Relaxed surfaces of Cu2BeSnS4 (I-4)

Miller indices refer to the conventional cell with roughly a = 5.3 Å, c = 10.4 Å. A slab's termination, or an adsorbate's site, needn't be the most stable one. Unless it was free, the lattice is the bulk crystal's, which may come from another functional.

A (101) slab (3 Be, 6 Cu, 12 S and 3 Sn atoms), relaxed in r2SCAN with the first 8 atoms held:
24
Lattice="5.305 0 0 -2.6525 5.8547 0 0 0 27.9179" pbc="T T F"
S 1.465 0.445 11.869
Be 0 4.653 12.502
S -1.31 3.061 13.025
Sn 0 1.125 13.684
S 1.188 5.113 14.205
Cu 2.652 3.451 14.866
S 1.31 1.734 15.637
Cu 0 5.778 16.049
S 1.521 2.849 7.233
S -1.355 5.476 8.226
Be 2.325 1.373 8.312
Sn -0.004 3.599 8.856
S 3.917 1.675 9.557
Cu -2.619 5.796 10.108
S 1.268 4.142 10.909
Cu 2.626 2.354 11.304
S -1.192 3.895 16.573
Be 0.011 2.276 17.187
S 4.03 0.651 17.769
Sn 2.766 4.609 18.469
S 1.247 2.702 18.921
Cu 2.395 0.72 19.268
Cu -0.086 3.937 20.027
S -1.557 5.33 20.608

A (100) slab (4 Be, 8 Cu, 16 S and 4 Sn atoms), relaxed in r2SCAN:
32
Lattice="5.305 0 0 0 10.4386 0 0 0 24.8574" pbc="T T F"
S 0.373 0.842 7.029
S 4.18 9.788 7.203
Sn 4.574 2.864 8.191
Cu 4.943 8.326 8.672
Be 3.018 10.307 8.8
Cu 2.907 4.811 9.08
S 1.472 9.215 9.618
S 4.223 6.457 9.696
S 1.101 3.852 9.804
S 3.839 1.259 9.956
Be 0.058 5.168 11.03
Cu 2.517 2.669 11.135
Sn 2.714 7.783 11.145
Cu 0.087 10.41 11.052
S 3.954 4.055 12.29
S 1.202 6.355 12.364
S 1.45 1.135 12.493
S 4.004 9.275 12.568
Sn 5.244 2.563 13.713
Cu 0.136 7.889 13.723
Cu 2.566 5.19 13.806
Be 2.595 10.387 13.827
S 4.119 6.478 14.901
S 1.551 9.071 15.054
S 3.735 1.237 15.161
S 1.18 3.995 15.24
Cu 5.051 10.03 15.777
Be 4.939 5.088 16.057
Cu 3.014 3.107 16.186
Sn 3.384 8.083 16.666
S 3.777 4.569 17.655
S 2.28 6.062 17.828

A (101) slab (6 Be, 12 Cu, 24 S and 6 Sn atoms), relaxed in r2SCAN with the first 20 atoms held:
48
Lattice="6.4275 0 0 -2.049 9.6644 0 0 0 28.4679" pbc="T T F"
S 3.228 2.923 11.457
S -1.01 7.756 11.457
Cu 1.025 2.448 11.869
Cu 3.214 7.28 11.869
S -0.199 4.306 12.419
S 1.99 9.138 12.419
Be 4.238 3.904 13.052
Be 0 8.736 13.052
S 1.14 0.922 13.575
S 3.329 5.754 13.575
Sn 5.263 0.528 14.234
Sn 1.025 5.36 14.234
S 4.167 2.632 14.755
S -0.071 7.464 14.755
Cu 2.049 1.984 15.416
Cu 4.238 6.816 15.416
S 1.039 3.915 16.187
S 3.228 8.747 16.187
Cu 5.263 3.44 16.599
Cu 1.025 8.272 16.599
S 1.977 3.513 7.674
S 4.206 8.092 7.669
Cu 2.948 1.665 7.983
S -0.846 4.833 8.712
Be 2.57 7.842 8.746
Be 0.3 3.175 8.822
S 1.308 9.459 8.851
Sn 3.368 4.4 9.532
Sn -1.051 9.107 9.463
S -0.075 1.594 10.027
S 2.098 6.414 10.073
Cu 4.194 1.003 10.693
Cu -0.07 5.807 10.679
S 4.051 5.308 17.11
S 1.887 0.493 17.151
Be 6.343 0.06 17.774
Be 2.105 4.887 17.809
S 5.398 1.877 18.281
S 1.089 6.711 18.28
Sn 3.085 1.575 19.048
Sn -1.189 6.163 19.092
S 4.12 8.369 19.419
S 2.071 3.7 19.514
Cu -0.123 3.358 19.69
Cu 1.833 8.195 19.763
Cu -0.627 9.105 20.498
S 5.262 4.831 20.98
S 3.287 0.241 21.076

A (112) slab (4 Be, 8 Cu, 16 S and 4 Sn atoms), relaxed in r2SCAN with the first 16 atoms held:
32
Lattice="6.4275 0 0 0 7.5024 0 0 0 24.3404" pbc="T T F"
S 6.356 3.838 10.186
S 3.329 1.766 10.348
S 6.229 7.416 10.364
S 3.228 5.736 10.489
Be 4.238 0 11.108
Sn 1.025 1.876 11.108
Cu 4.238 3.751 11.108
Cu 1.025 5.627 11.108
S 4.167 0.086 13.232
S 4.039 3.665 13.41
S 1.14 5.517 13.394
S 1.039 1.985 13.535
Cu 2.049 0 14.154
Cu 5.263 1.876 14.154
Be 2.049 3.751 14.154
Sn 5.263 5.627 14.154
S 2.093 0.078 7.174
S 2.014 3.621 7.329
S 5.521 5.503 7.293
S 5.455 1.978 7.432
Cu 6.376 0.033 7.977
Cu 3.316 1.802 7.968
Be 6.424 3.707 8.024
Sn 3.202 5.607 8.002
S 2.038 3.874 16.241
S 1.827 0.153 16.484
S 5.215 1.86 16.512
Cu 3.031 5.831 16.549
Be 6.264 0.156 16.634
Cu 6.271 3.808 16.593
S 5.258 5.842 16.635
Sn 2.959 2.055 17.781

A (110) slab (3 Be, 6 Cu, 12 S and 3 Sn atoms), relaxed in r2SCAN with the first 8 atoms held:
24
Lattice="6.4275 0 0 -2.049 6.0921 0 0 0 23.8538" pbc="T T F"
S 2.26 5.17 10.891
Cu 0 0 10.978
Be 2.189 3.046 10.978
S 0.199 2.302 11.064
S 3.199 2.427 12.744
Sn 3.214 0 12.853
Cu -1.025 3.046 12.853
S -1.14 5.332 12.963
S 2.43 5.314 7.09
S 0.024 2.088 7.152
Be 6.114 0.109 7.715
Cu 1.888 3.267 7.664
Cu 1.349 6.03 8.917
S -0.949 5.486 9.037
Sn -1.027 3.067 9.079
S 3.122 2.226 9.251
S 0.016 2.133 14.652
Be 0.008 0.008 14.758
Cu 2.155 2.969 14.774
S 2.368 5.322 14.826
Cu 2.914 0.322 16.1
S -1.121 5.501 16.516
S 3.006 2.395 16.777
Sn 5.39 3.015 16.783

A (213) slab (6 Be, 12 Cu, 24 S and 6 Sn atoms), relaxed in r2SCAN with the first 19 atoms held:
48
Lattice="6.4275 0 0 2.1892 11.6585 0 0 0 25.8021" pbc="T T F"
S 5.417 2.078 10.742
Cu 0 0 10.821
S 1.99 3.732 11.06
Cu 3.214 1.81 11.311
S 5.518 5.524 11.529
Be 6.427 3.621 11.802
S 2.118 7.566 11.914
Sn 3.214 5.431 12.292
S 5.417 9.32 12.702
Cu 6.427 7.242 12.782
S 8.418 10.974 13.021
Cu 3.214 9.052 13.272
S 3.329 1.107 13.49
Be 6.427 10.863 13.762
S 6.356 3.149 13.874
Sn 1.025 1.015 14.252
Cu 4.238 2.825 14.742
S 3.228 4.903 14.662
S 6.229 6.557 14.981
S 4.094 1.095 7.09
S 1.249 2.758 7.542
S 4.273 4.802 7.98
Cu 7.203 11.15 8.121
Be 2.403 1.262 8.235
Sn 5.411 2.759 8.379
S 1.225 6.52 8.673
Cu 2.178 4.521 8.812
S 4.213 8.094 9.043
Cu 5.538 6.17 9.244
S 7.763 9.845 9.678
Be 2.243 7.849 9.793
S 2.108 0.288 10.002
Sn 5.386 9.74 10.296
Cu 1.005 4.614 15.316
S 3.277 8.328 15.463
Be 4.269 6.417 15.787
S 6.415 10.388 15.832
Cu 4.212 10.204 16.163
Sn 7.421 8.18 16.368
S 1.068 0.524 16.687
Cu 5.266 0.507 16.654
S 4.088 2.313 17.01
Be 2.099 2.28 17.169
S 1.071 3.958 17.514
S 4.245 6.041 17.805
Cu 2.05 5.896 18.115
S 7.319 7.67 18.653
Sn 5.162 3.916 18.766
